Relaxed structures from a DFT study of W(CO)6 adsorbed on AlN(0001), with NH2 on three in four of the top Al atoms and NH3 on the rest

They can include metastable forms and reference structures, such as a clean host or a free molecule. Learned potentials proposed many of the starting structures, and made any amorphous part.

A slab (Al48C6H36N60O6W), relaxed in r2SCAN+rVV10 with the first 57 atoms held:
157
Lattice="10.7517 0 0 -5.3759 9.3113 0 0 0 33" pbc="T T F"
H 1.787 0.009 5
H -0.886 1.552 5
H 1.786 3.095 5
H 7.163 3.113 5
H 4.49 4.656 5
H 1.787 6.216 5
H 7.163 6.199 5
H -0.885 7.759 5
H 1.787 9.303 5
N 7.169 0.002 6.022
N 4.48 1.552 6.023
N 9.854 1.552 6.022
N 1.793 3.106 6.022
N 7.169 3.103 6.022
N -0.896 4.656 6.023
N 4.478 4.656 6.022
N -3.583 6.209 6.023
N 1.793 6.206 6.022
N -0.897 7.76 6.023
N 4.48 7.759 6.023
N -3.583 9.31 6.023
Al 3.621 0.063 6.587
Al 0.896 1.552 6.617
Al 6.199 1.552 6.587
Al 3.62 3.041 6.587
Al -1.755 3.167 6.587
Al 0.823 4.656 6.587
Al 6.272 4.656 6.617
Al -1.755 6.144 6.587
Al 3.62 6.271 6.587
Al 0.896 7.76 6.617
Al 6.199 7.759 6.587
Al 3.621 9.248 6.587
N 3.584 0 8.482
N 8.96 0 8.482
N 0.896 1.552 8.482
N 6.272 1.552 8.482
N -1.792 3.104 8.482
N 3.584 3.104 8.482
N 0.896 4.656 8.482
N 6.272 4.656 8.482
N -1.792 6.207 8.482
N 3.584 6.207 8.482
N -4.48 7.759 8.482
N 0.896 7.759 8.482
Al 1.792 0 9.07
Al 7.168 0 9.07
Al -0.896 1.552 9.07
Al 4.48 1.552 9.07
Al 1.792 3.104 9.07
Al 7.168 3.104 9.07
Al -0.896 4.656 9.07
Al 4.48 4.656 9.07
Al -3.584 6.207 9.07
Al 1.792 6.207 9.07
Al -0.896 7.759 9.07
Al 4.48 7.759 9.07
N 1.791 0.007 10.945
N 7.162 6.203 10.946
N -0.889 7.757 10.946
N -0.892 1.549 10.952
N 4.481 1.554 10.958
N 1.787 3.103 10.951
N 7.169 3.109 10.952
N -0.895 4.654 10.958
N 4.484 4.651 10.951
N 1.794 6.213 10.951
N 4.479 7.759 10.957
N 1.788 9.31 10.951
Al 8.954 0.003 11.565
Al 0.896 1.553 11.581
Al 6.278 1.556 11.567
Al 3.576 3.107 11.567
Al 8.96 3.097 11.568
Al 0.902 4.662 11.566
Al 6.271 4.654 11.584
Al -1.798 6.212 11.553
Al 3.586 6.199 11.566
Al -4.473 7.763 11.553
Al 0.898 7.759 11.582
Al -1.792 9.305 11.553
N 0.901 4.676 13.45
N -1.804 6.213 13.427
N -4.468 7.77 13.429
N -1.788 9.299 13.428
N 3.572 9.306 13.448
N 0.896 1.553 13.46
N 6.276 1.564 13.451
N -1.782 3.095 13.454
N 3.564 3.1 13.454
N 6.271 4.654 13.463
N 3.598 6.192 13.45
N 0.898 7.759 13.461
Al 4.476 1.546 13.969
Al -0.9 4.666 13.97
Al 4.49 7.757 13.968
Al 1.804 0.006 14.064
Al 7.156 0.004 14.088
Al 9.858 1.534 14.084
Al 1.766 3.112 14.08
Al 7.179 3.112 14.093
Al 4.486 4.633 14.088
Al 1.81 6.225 14.085
Al 7.161 6.214 14.065
Al -0.896 7.75 14.063
N 1.877 0.102 15.929
N 7.01 0.061 15.932
N 9.907 1.378 15.932
N 4.433 1.464 15.899
N 1.569 3.153 15.926
N 7.291 3.213 15.935
N 4.538 4.452 15.928
N -0.931 4.76 15.899
N 7.041 6.23 15.924
N 1.955 6.357 15.927
N -0.846 7.639 15.925
N 4.576 7.752 15.896
H 1.012 0.549 16.234
H 5.224 0.881 16.203
H 3.533 1.022 16.18
H -1.822 4.371 16.225
H 7.069 5.262 16.24
H -0.864 5.767 16.166
H 5.409 7.195 16.179
H -0.019 8.145 16.239
H 4.679 8.726 16.209
H 4.53 2.409 16.278
H -0.151 4.21 16.27
H 3.706 7.354 16.262
H 7.187 0.932 16.409
H 9.056 1.153 16.425
H -0.335 2.103 16.422
H 1.835 4.004 16.402
H 3.709 4.173 16.432
H 2.607 5.738 16.388
H -2.937 6.667 16.41
H -1.611 8.1 16.403
H -3.522 8.511 16.391
H 1.902 2.363 16.462
H 7.964 2.676 16.459
H 6.44 3.33 16.469
H 5.068 5.096 16.501
H 1.136 6.472 16.509
H 1.989 8.592 16.469
O 3.297 2.725 18.679
O -1.308 3.116 18.683
O 5.967 8.245 18.722
C 2.418 2.312 19.284
C -0.508 2.571 19.293
C -4.671 9.219 19.307
W 0.885 1.608 20.442
C 2.256 0.644 21.621
C 1.049 3.277 21.616
C 10.13 0.925 21.651
O 3.019 0.106 22.28
O 9.293 0.548 22.33
O 1.14 4.208 22.273

A slab (Al48C6H36N60O6W), relaxed in r2SCAN+rVV10 with the first 57 atoms held:
157
Lattice="10.7517 0 0 -5.3759 9.3113 0 0 0 33" pbc="T T F"
H 1.787 0.009 5
H -0.886 1.552 5
H 1.786 3.095 5
H 7.163 3.113 5
H 4.49 4.656 5
H 1.787 6.216 5
H 7.163 6.199 5
H -0.885 7.759 5
H 1.787 9.303 5
N 7.169 0.002 6.022
N 4.48 1.552 6.023
N 9.854 1.552 6.022
N 1.793 3.106 6.022
N 7.169 3.103 6.022
N -0.896 4.656 6.023
N 4.478 4.656 6.022
N -3.583 6.209 6.023
N 1.793 6.206 6.022
N -0.897 7.76 6.023
N 4.48 7.759 6.023
N -3.583 9.31 6.023
Al 3.621 0.063 6.587
Al 0.896 1.552 6.617
Al 6.199 1.552 6.587
Al 3.62 3.041 6.587
Al -1.755 3.167 6.587
Al 0.823 4.656 6.587
Al 6.272 4.656 6.617
Al -1.755 6.144 6.587
Al 3.62 6.271 6.587
Al 0.896 7.76 6.617
Al 6.199 7.759 6.587
Al 3.621 9.248 6.587
N 3.584 0 8.482
N 8.96 0 8.482
N 0.896 1.552 8.482
N 6.272 1.552 8.482
N -1.792 3.104 8.482
N 3.584 3.104 8.482
N 0.896 4.656 8.482
N 6.272 4.656 8.482
N -1.792 6.207 8.482
N 3.584 6.207 8.482
N -4.48 7.759 8.482
N 0.896 7.759 8.482
Al 1.792 0 9.07
Al 7.168 0 9.07
Al -0.896 1.552 9.07
Al 4.48 1.552 9.07
Al 1.792 3.104 9.07
Al 7.168 3.104 9.07
Al -0.896 4.656 9.07
Al 4.48 4.656 9.07
Al -3.584 6.207 9.07
Al 1.792 6.207 9.07
Al -0.896 7.759 9.07
Al 4.48 7.759 9.07
N 1.791 0.005 10.947
N -0.889 1.552 10.947
N 7.165 3.109 10.948
N 7.164 6.203 10.948
N -0.89 7.758 10.948
N 1.789 9.306 10.947
N 4.479 1.553 10.957
N 1.79 3.102 10.954
N -0.894 4.656 10.957
N 4.482 4.654 10.954
N 1.792 6.21 10.954
N 4.48 7.757 10.957
Al 8.957 0.005 11.556
Al 0.898 1.553 11.583
Al 6.278 1.552 11.556
Al 3.58 3.107 11.57
Al 8.957 3.099 11.556
Al 0.901 4.657 11.571
Al 6.27 4.656 11.583
Al -1.797 6.212 11.559
Al 3.583 6.202 11.57
Al -4.473 7.761 11.558
Al 0.896 7.757 11.583
Al -1.793 9.304 11.558
N 8.957 0.006 13.432
N 6.279 1.551 13.432
N 8.956 3.098 13.432
N -1.802 6.212 13.437
N -4.47 7.766 13.437
N -1.79 9.3 13.437
N 0.899 1.553 13.463
N 3.577 3.1 13.459
N 0.897 4.663 13.459
N 6.269 4.657 13.463
N 3.59 6.203 13.459
N 0.896 7.755 13.463
Al 4.487 1.542 13.973
Al -0.907 4.654 13.973
Al 4.485 7.769 13.972
Al 1.799 0.007 14.072
Al 7.168 0.001 14.071
Al 9.855 1.551 14.071
Al 1.782 3.106 14.092
Al 7.17 3.103 14.071
Al 4.483 4.645 14.093
Al 1.8 6.215 14.092
Al 7.159 6.209 14.072
Al -0.893 7.75 14.072
N 7.12 0.01 15.936
N 1.876 0.077 15.934
N 4.517 1.454 15.906
N 9.871 1.503 15.935
N 1.653 3.146 15.937
N 7.203 3.14 15.935
N 4.513 4.513 15.937
N -0.999 4.672 15.907
N 7.06 6.241 15.934
N 1.899 6.306 15.937
N -0.871 7.648 15.935
N 4.547 7.839 15.905
H 5.359 0.921 16.192
H 3.652 0.979 16.219
H -0.079 2.058 16.237
H 6.321 3.557 16.238
H -1.882 4.209 16.192
H -0.978 5.658 16.22
H 5.391 7.328 16.218
H 1.824 8.349 16.236
H 4.588 8.835 16.191
H 1.09 0.58 16.331
H 4.576 2.394 16.299
H -0.214 4.151 16.3
H 7.017 5.309 16.331
H 3.704 7.42 16.298
H -0.042 8.078 16.331
H 7.934 0.45 16.353
H 9.083 1.988 16.352
H 7.177 2.215 16.352
H 1.767 4.036 16.4
H 3.684 4.167 16.4
H 2.612 5.763 16.401
H -2.876 6.649 16.378
H -1.632 8.15 16.378
H -3.554 8.477 16.378
H 2.023 2.414 16.528
H 4.961 5.2 16.528
H 1.08 6.353 16.527
O 5.557 2.426 18.703
O -0.614 3.262 18.701
O 3.183 8.178 18.697
C 6.485 2.093 19.282
C -1.362 2.62 19.28
C 3.012 9.149 19.278
W 8.091 1.515 20.416
C 6.818 0.439 21.606
C 9.661 0.947 21.6
C 7.796 3.154 21.607
O -0.216 0.631 22.264
O 7.631 4.066 22.276
O 0.734 9.152 22.273

A slab (Al48C6H36N60O6W), relaxed in r2SCAN+rVV10 with the first 57 atoms held:
157
Lattice="10.7517 0 0 -5.3759 9.3113 0 0 0 33" pbc="T T F"
H 1.787 0.009 5
H -0.886 1.552 5
H 1.786 3.095 5
H 7.163 3.113 5
H 4.49 4.656 5
H 1.787 6.216 5
H 7.163 6.199 5
H -0.885 7.759 5
H 1.787 9.303 5
N 7.169 0.002 6.022
N 4.48 1.552 6.023
N 9.854 1.552 6.022
N 1.793 3.106 6.022
N 7.169 3.103 6.022
N -0.896 4.656 6.023
N 4.478 4.656 6.022
N -3.583 6.209 6.023
N 1.793 6.206 6.022
N -0.897 7.76 6.023
N 4.48 7.759 6.023
N -3.583 9.31 6.023
Al 3.621 0.063 6.587
Al 0.896 1.552 6.617
Al 6.199 1.552 6.587
Al 3.62 3.041 6.587
Al -1.755 3.167 6.587
Al 0.823 4.656 6.587
Al 6.272 4.656 6.617
Al -1.755 6.144 6.587
Al 3.62 6.271 6.587
Al 0.896 7.76 6.617
Al 6.199 7.759 6.587
Al 3.621 9.248 6.587
N 3.584 0 8.482
N 8.96 0 8.482
N 0.896 1.552 8.482
N 6.272 1.552 8.482
N -1.792 3.104 8.482
N 3.584 3.104 8.482
N 0.896 4.656 8.482
N 6.272 4.656 8.482
N -1.792 6.207 8.482
N 3.584 6.207 8.482
N -4.48 7.759 8.482
N 0.896 7.759 8.482
Al 1.792 0 9.07
Al 7.168 0 9.07
Al -0.896 1.552 9.07
Al 4.48 1.552 9.07
Al 1.792 3.104 9.07
Al 7.168 3.104 9.07
Al -0.896 4.656 9.07
Al 4.48 4.656 9.07
Al -3.584 6.207 9.07
Al 1.792 6.207 9.07
Al -0.896 7.759 9.07
Al 4.48 7.759 9.07
N 1.791 0.006 10.945
N 7.162 6.203 10.946
N -0.889 7.757 10.946
N -0.893 1.548 10.951
N 4.481 1.554 10.958
N 1.786 3.103 10.951
N 7.169 3.108 10.951
N -0.895 4.654 10.957
N 4.483 4.652 10.951
N 1.794 6.212 10.951
N 4.478 7.758 10.958
N 1.788 9.309 10.952
Al 8.953 0.003 11.567
Al 0.895 1.552 11.58
Al 6.278 1.555 11.566
Al 3.576 3.107 11.565
Al 8.96 3.097 11.566
Al 0.902 4.662 11.566
Al 6.271 4.654 11.582
Al -1.798 6.211 11.553
Al 3.585 6.199 11.568
Al -4.474 7.762 11.554
Al 0.899 7.759 11.583
Al -1.792 9.304 11.552
N -1.783 3.096 13.45
N 3.564 3.099 13.45
N -1.805 6.211 13.428
N -4.47 7.768 13.431
N -1.789 9.298 13.427
N 0.896 1.551 13.458
N 6.275 1.564 13.451
N 0.901 4.675 13.45
N 6.271 4.654 13.461
N 3.597 6.192 13.454
N 0.899 7.758 13.463
N 3.572 9.307 13.451
Al 4.474 1.545 13.966
Al -0.899 4.664 13.97
Al 4.489 7.758 13.972
Al 1.803 0.005 14.063
Al 7.155 0.004 14.091
Al 9.857 1.538 14.086
Al 1.766 3.109 14.078
Al 7.179 3.113 14.088
Al 4.486 4.63 14.085
Al 1.81 6.223 14.089
Al 7.16 6.213 14.065
Al -0.896 7.749 14.062
N 1.874 0.097 15.93
N 7.005 0.054 15.933
N 9.889 1.387 15.927
N 4.424 1.474 15.897
N 1.573 3.152 15.92
N 7.303 3.216 15.932
N 4.539 4.436 15.927
N -0.938 4.747 15.901
N 7.044 6.23 15.928
N 1.941 6.355 15.932
N -0.859 7.637 15.922
N 4.576 7.743 15.903
H 1.011 0.554 16.226
H 5.215 0.894 16.208
H 3.524 1.031 16.175
H -1.834 4.351 16.212
H 7.068 5.261 16.242
H -0.872 5.751 16.175
H 5.409 7.182 16.181
H 4.686 8.711 16.226
H 4.518 2.431 16.254
H -0.158 4.193 16.267
H 3.704 7.349 16.269
H -0.038 8.142 16.251
H 7.178 0.911 16.435
H 9.069 1.08 16.429
H 7.966 2.624 16.409
H 1.802 4.01 16.399
H 3.679 4.211 16.405
H 2.575 5.744 16.425
H -2.914 6.653 16.395
H -1.628 8.101 16.391
H -3.542 8.504 16.388
H -0.352 2.076 16.462
H 1.891 2.37 16.478
H 6.45 3.3 16.469
H 5.062 5.088 16.497
H 1.115 6.491 16.5
H 1.954 8.57 16.468
O 0.191 0.025 18.731
O -0.539 9.24 18.73
O 2.72 4.01 18.78
C 3.999 0.425 19.327
C 1.052 0.502 19.311
C 2.645 3.023 19.355
W 2.543 1.31 20.468
C 1.112 2.192 21.637
C -2.905 8.944 21.643
C 3.998 2.067 21.691
O 0.314 2.686 22.289
O -2.942 8.014 22.304
O 4.809 2.486 22.379

A slab (Al48C6H36N60O6W), relaxed in r2SCAN+rVV10 with the first 57 atoms held:
157
Lattice="10.7517 0 0 -5.3759 9.3113 0 0 0 33" pbc="T T F"
H 1.787 0.009 5
H -0.886 1.552 5
H 1.786 3.095 5
H 7.163 3.113 5
H 4.49 4.656 5
H 1.787 6.216 5
H 7.163 6.199 5
H -0.885 7.759 5
H 1.787 9.303 5
N 7.169 0.002 6.022
N 4.48 1.552 6.023
N 9.854 1.552 6.022
N 1.793 3.106 6.022
N 7.169 3.103 6.022
N -0.896 4.656 6.023
N 4.478 4.656 6.022
N -3.583 6.209 6.023
N 1.793 6.206 6.022
N -0.897 7.76 6.023
N 4.48 7.759 6.023
N -3.583 9.31 6.023
Al 3.621 0.063 6.587
Al 0.896 1.552 6.617
Al 6.199 1.552 6.587
Al 3.62 3.041 6.587
Al -1.755 3.167 6.587
Al 0.823 4.656 6.587
Al 6.272 4.656 6.617
Al -1.755 6.144 6.587
Al 3.62 6.271 6.587
Al 0.896 7.76 6.617
Al 6.199 7.759 6.587
Al 3.621 9.248 6.587
N 3.584 0 8.482
N 8.96 0 8.482
N 0.896 1.552 8.482
N 6.272 1.552 8.482
N -1.792 3.104 8.482
N 3.584 3.104 8.482
N 0.896 4.656 8.482
N 6.272 4.656 8.482
N -1.792 6.207 8.482
N 3.584 6.207 8.482
N -4.48 7.759 8.482
N 0.896 7.759 8.482
Al 1.792 0 9.07
Al 7.168 0 9.07
Al -0.896 1.552 9.07
Al 4.48 1.552 9.07
Al 1.792 3.104 9.07
Al 7.168 3.104 9.07
Al -0.896 4.656 9.07
Al 4.48 4.656 9.07
Al -3.584 6.207 9.07
Al 1.792 6.207 9.07
Al -0.896 7.759 9.07
Al 4.48 7.759 9.07
N 1.796 0.008 10.949
N -0.891 1.555 10.947
N 1.787 3.102 10.948
N 7.168 3.108 10.947
N 4.48 4.652 10.946
N 7.169 6.203 10.95
N 4.476 1.55 10.958
N -0.895 4.657 10.963
N 1.788 6.216 10.953
N -0.892 7.758 10.951
N 4.483 7.756 10.951
N 1.785 9.305 10.955
Al 8.962 0.005 11.546
Al 0.896 1.554 11.585
Al 6.273 1.559 11.558
Al 3.575 3.106 11.567
Al 8.958 3.099 11.568
Al 0.905 4.657 11.567
Al 6.267 4.654 11.574
Al -1.792 6.214 11.567
Al 3.582 6.2 11.558
Al -4.468 7.764 11.552
Al 0.888 7.757 11.591
Al -1.791 9.302 11.571
N 8.964 0 13.416
N 6.273 1.566 13.435
N 3.569 3.099 13.446
N 0.908 4.668 13.447
N 6.261 4.654 13.443
N 3.586 6.202 13.439
N -4.463 7.771 13.425
N 0.894 1.552 13.46
N -1.79 3.102 13.456
N -1.788 6.219 13.457
N 0.875 7.763 13.489
N -1.779 9.293 13.464
Al 4.49 7.76 13.944
Al 7.178 0.013 14.027
Al 4.484 1.554 13.976
Al -0.889 4.656 13.972
Al 1.795 0.01 14.084
Al 9.855 1.541 14.093
Al 1.776 3.105 14.096
Al 7.172 3.12 14.088
Al 4.479 4.645 14.084
Al 1.804 6.219 14.086
Al 7.153 6.205 14.053
Al -0.91 7.755 14.114
N 1.91 0.149 15.919
N 7.216 0.174 15.867
N -0.81 1.439 15.939
N 4.403 1.554 15.906
N 7.158 3.067 15.924
N 1.648 3.173 15.923
N 4.448 4.483 15.922
N -0.838 4.793 15.905
N 6.983 6.178 15.878
N 1.721 6.261 15.93
O -1.118 7.666 15.921
N 4.583 7.771 15.865
H 3.479 1.125 16.15
H 7.202 1.189 16.072
H 0.014 5.341 16.144
H 5.438 7.223 16.109
H 4.444 2.535 16.218
H 4.682 8.746 16.195
H -0.057 2.023 16.298
H 3.551 4.223 16.315
H -1.655 5.286 16.262
H 6.946 5.253 16.288
H 3.783 7.33 16.31
H 2.672 9.126 16.314
H 1.063 0.452 16.385
H 5.134 1.043 16.387
H 6.32 3.408 16.382
H -0.752 3.889 16.359
H 1.566 4.032 16.442
H 1.387 7.071 16.432
H 9.126 1.585 16.515
H 1.953 2.43 16.535
H 7.94 3.237 16.535
H 4.907 5.144 16.534
H 2.431 5.817 16.495
H -3.182 6.747 16.472
H -3.092 8.693 16.459
H 0.842 8.871 16.809
C -0.965 7.808 17.226
N 0.144 8.446 17.554
H 0.313 8.598 18.535
O -2.204 4.12 18.608
O 5.425 7.268 18.602
C -4.174 7.294 18.661
C -2.196 5.262 18.79
W -2.209 7.249 19.132
O 3.068 1.128 19.229
C -2.263 9.293 19.249
C -0.436 6.998 20.111
O 0.492 6.807 20.76
C -2.972 6.999 20.965
O -3.397 6.869 22.025
